Relaxed crystal structures

ErBO3 (P-1), relaxed in PBE0:
{"group": "P-1", "cell": {"a": 7.116, "b": 8.897, "c": 9.735, "alpha": 81.36, "beta": 85.67, "gamma": 77.28}, "sites": [["Er", "2i", 0.0641, 0.0585, 0.157], ["Er", "2i", 0.0731, 0.5566, 0.6551], ["Er", "2i", 0.2367, 0.9411, 0.528], ["Er", "2i", 0.2506, 0.4575, 0.0196], ["Er", "2i", 0.4027, 0.0644, 0.829], ["Er", "2i", 0.402, 0.5678, 0.3372], ["B", "2i", 0.0229, 0.215, 0.5772], ["B", "2i", 0.0337, 0.7202, 0.1138], ["B", "2i", 0.2804, 0.7172, 0.8082], ["B", "2i", 0.3319, 0.2283, 0.2941], ["B", "2i", 0.3852, 0.2431, 0.5514], ["B", "2i", 0.3933, 0.7472, 0.0521], ["O", "2i", 0.0276, 0.1894, 0.4282], ["O", "2i", 0.0461, 0.4068, 0.8743], ["O", "2i", 0.0645, 0.9071, 0.3515], ["O", "2i", 0.0662, 0.1318, 0.9161], ["O", "2i", 0.0716, 0.6274, 0.4121], ["O", "2i", 0.0923, 0.6864, 0.8681], ["O", "2i", 0.2284, 0.1764, 0.6273], ["O", "2i", 0.232, 0.6823, 0.1361], ["O", "2i", 0.2547, 0.8837, 0.7637], ["O", "2i", 0.254, 0.3837, 0.2607], ["O", "2i", 0.3315, 0.131, 0.1986], ["O", "2i", 0.3432, 0.626, 0.6966], ["O", "2i", 0.3472, 0.4094, 0.5357], ["O", "2i", 0.3501, 0.9123, 0.0347], ["O", "2i", 0.419, 0.1651, 0.4194], ["O", "2i", 0.4203, 0.6611, 0.9276], ["O", "2i", 0.4353, 0.3147, 0.8698], ["O", "2i", 0.4415, 0.8189, 0.3728]]}

LuBO3 (R-3c), relaxed in PBE0:
{"group": "R-3c", "cell": {"a": 4.918, "c": 16.278}, "sites": [["Lu", "6b", 0, 0, 0], ["B", "6a", 0, 0, 0.25], ["O", "18e", 0.2795, 0, 0.25]]}

LuBO3 (P-62c), relaxed in PBE0:
{"group": "P-62c", "cell": {"a": 5.013, "c": 11.389}, "sites": [["Lu", "4f", "1/3", "2/3", 0.113], ["B", "2a", 0, 0, 0], ["B", "2d", "2/3", "1/3", 0.25], ["O", "6g", 0.2744, 0, 0], ["O", "6h", 0.4524, 0.4274, 0.25]]}

CsTaO3 (Pbcm), relaxed in PBE0:
{"group": "Pbcm", "cell": {"a": 6.117, "b": 11.611, "c": 6.12}, "sites": [["Cs", "4d", 0.9656, 0.3927, 0.25], ["Ta", "4d", 0.481, 0.1598, 0.25], ["O", "4d", 0.1903, 0.1397, 0.25], ["O", "4d", 0.6201, 0.0254, 0.25], ["O", "4c", 0.569, 0.25, 0]]}

LuBO3 (P63/m), relaxed in PBE0:
{"group": "P6_3/m", "cell": {"a": 5.133, "c": 6.181}, "sites": [["Lu", "2b", 0, 0, 0], ["B", "2c", "1/3", "2/3", 0.25], ["O", "6h", 0.2078, 0.3595, 0.25]]}

LuBO3 (P63/m), relaxed in PBE0:
{"group": "P6_3/m", "cell": {"a": 9.267, "c": 9.713}, "sites": [["Lu", "12i", 0.369, 0.0736, 0.0725], ["B", "6h", 0.1894, 0.2444, 0.25], ["B", "4f", "2/3", "1/3", 0.9582], ["B", "2d", "2/3", "1/3", 0.25], ["O", "12i", 0.2455, 0.2232, 0.124], ["O", "6h", 0.2206, 0.9288, 0.25], ["O", "12i", 0.6366, 0.1729, 0.9693], ["O", "6h", 0.53, 0.1785, 0.25]]}

LuBO3 (Imma), relaxed in PBE0:
{"group": "Imma", "cell": {"a": 5.399, "b": 6.529, "c": 6.324}, "sites": [["Lu", "4e", 0, 0.25, 0.898], ["B", "4e", 0, 0.25, 0.3197], ["O", "4e", 0, 0.25, 0.5367], ["O", "8h", 0, 0.0763, 0.1935]]}

LuBO3 (Cmcm), relaxed in PBE0:
{"group": "Cmcm", "cell": {"a": 4.042, "b": 9.969, "c": 6.6}, "sites": [["Lu", "4c", 0, 0.9271, 0.25], ["B", "4c", 0, 0.1978, 0.25], ["O", "4c", 0, 0.3363, 0.25], ["O", "8f", 0, 0.1224, 0.0772]]}

LuBO3 (R-3c), relaxed in PBE0:
{"group": "R-3c", "cell": {"a": 5.037, "c": 52.643}, "sites": [["Lu", "6b", 0, 0, 0], ["Lu", "12c", 0, 0, 0.0591], ["B", "6a", 0, 0, 0.25], ["B", "12c", 0, 0, 0.3628], ["O", "18e", 0.2734, 0, 0.25], ["O", "36f", 0.123, 0.359, 0.0295]]}

CsSbO3 (C2/m), relaxed in PBE0:
{"group": "C2/m", "cell": {"a": 9.526, "b": 8.634, "c": 8.708, "beta": 96.56}, "sites": [["Cs", "4g", 0, 0.2266, 0], ["Cs", "4i", 0.3319, 0, 0.2412], ["Sb", "4h", 0, 0.1902, 0.5], ["Sb", "4i", 0.2619, 0, 0.6713], ["O", "4i", 0.127, 0, 0.4552], ["O", "4i", 0.3389, 0, 0.8791], ["O", "8j", 0.1145, 0.34, 0.4058], ["O", "8j", 0.1175, 0.1655, 0.6971]]}

TmBO3 (P-62c), relaxed in PBE0:
{"group": "P-62c", "cell": {"a": 5.006, "c": 11.412}, "sites": [["Tm", "4f", "1/3", "2/3", 0.1132], ["B", "2a", 0, 0, 0], ["B", "2d", "2/3", "1/3", 0.25], ["O", "6g", 0.2748, 0, 0], ["O", "6h", 0.4523, 0.4278, 0.25]]}

LuBO3 (P-62c), relaxed in r2SCAN:
{"group": "P-62c", "cell": {"a": 5.003, "c": 11.299}, "sites": [["Lu", "4f", "1/3", "2/3", 0.1128], ["B", "2a", 0, 0, 0], ["B", "2d", "2/3", "1/3", 0.25], ["O", "6g", 0.2755, 0, 0], ["O", "6h", 0.4464, 0.4211, 0.25]]}

LuBO3 (C2/c), relaxed in PBE0:
{"group": "C2/c", "cell": {"a": 11.168, "b": 6.459, "c": 9.452, "beta": 112.76}, "sites": [["Lu", "4c", 0.25, 0.25, 0], ["Lu", "8f", 0.0857, 0.2437, 0.4993], ["B", "4e", 0, 0.8251, 0.25], ["B", "8f", 0.1204, 0.4617, 0.2466], ["O", "4e", 0, 0.3635, 0.25], ["O", "8f", 0.0488, 0.0652, 0.8932], ["O", "8f", 0.1091, 0.3078, 0.748], ["O", "8f", 0.1255, 0.4078, 0.1008], ["O", "8f", 0.2234, 0.4065, 0.3894]]}
